Relaxed surfaces of SrSiN2 (P21/c)

Miller indices refer to the conventional cell with roughly a = 6.0 Å, b = 7.3 Å, c = 5.5 Å, beta = 113.5°. A slab's termination, or an adsorbate's site, needn't be the most stable one. Unless it was free, the lattice is the bulk crystal's, which may come from another functional.

A (100) slab (16 N, 8 Si and 8 Sr atoms), relaxed in r2SCAN+rVV10:
32
Lattice="5.4948 0 0 0 7.2475 0 0 0 24.5891" pbc="T T F"
Sr 2.833 4.003 7.876
Sr 0.085 6.869 7.876
N 1.452 1.701 8.386
N 4.199 1.922 8.386
N 0.28 4.341 8.416
N 3.027 6.53 8.416
Si 2.89 0.977 8.909
Si 0.143 2.647 8.909
Si 0.393 4.662 10.153
Si 3.14 6.209 10.153
N 2.941 0.626 10.669
N 0.194 2.998 10.669
N 1.922 5.173 10.757
N 4.67 5.698 10.757
Sr 0.446 0.594 11.438
Sr 3.193 3.03 11.438
Sr 0.528 4.218 13.151
Sr 3.275 6.654 13.151
N 4.546 1.55 13.832
N 1.799 2.074 13.832
N 3.527 4.25 13.92
N 0.78 6.621 13.92
Si 0.581 1.038 14.436
Si 3.328 2.586 14.436
Si 3.578 4.601 15.68
Si 0.831 6.27 15.68
N 0.694 0.718 16.173
N 3.441 2.906 16.173
N 5.017 5.325 16.203
N 2.269 5.546 16.203
Sr 3.636 0.379 16.713
Sr 0.888 3.245 16.713

A (100) slab (24 N, 12 Si and 12 Sr atoms), relaxed in r2SCAN+rVV10 with the first 20 atoms held:
48
Lattice="5.4948 0 0 0 7.2475 0 0 0 30.0645" pbc="T T F"
Sr 0.468 0.507 11.414
Sr 3.215 3.116 11.414
Sr 0.506 4.131 13.175
Sr 3.254 6.74 13.175
N 4.597 1.671 13.816
N 1.85 1.953 13.816
N 3.423 4.284 13.899
N 0.676 6.588 13.899
Si 0.559 1.025 14.439
Si 3.306 2.599 14.439
Si 3.487 4.648 15.626
Si 0.739 6.223 15.626
N 0.622 0.66 16.166
N 3.37 2.964 16.166
N 4.943 5.295 16.249
N 2.196 5.577 16.249
Sr 3.54 0.507 16.889
Sr 0.792 3.116 16.889
Sr 3.578 4.131 18.651
Sr 0.831 6.74 18.651
Sr 2.894 4 7.857
Sr 0.146 6.871 7.857
N 1.519 1.713 8.364
N 4.266 1.911 8.364
N 0.317 4.343 8.416
N 3.064 6.528 8.416
Si 2.951 0.982 8.901
Si 0.204 2.641 8.901
Si 0.397 4.653 10.158
Si 3.144 6.218 10.158
N 3.002 0.645 10.661
N 0.254 2.978 10.661
N 1.876 5.257 10.777
N 4.624 5.615 10.777
N 2.17 1.633 19.287
N 4.917 1.991 19.287
N 1.044 4.269 19.403
N 3.791 6.602 19.403
Si 3.649 1.029 19.907
Si 0.902 2.595 19.907
Si 1.095 4.606 21.164
Si 3.842 6.265 21.164
N 3.729 0.719 21.649
N 0.981 2.904 21.649
N 2.527 5.337 21.701
N 5.275 5.535 21.701
Sr 1.152 0.377 22.207
Sr 3.899 3.247 22.207
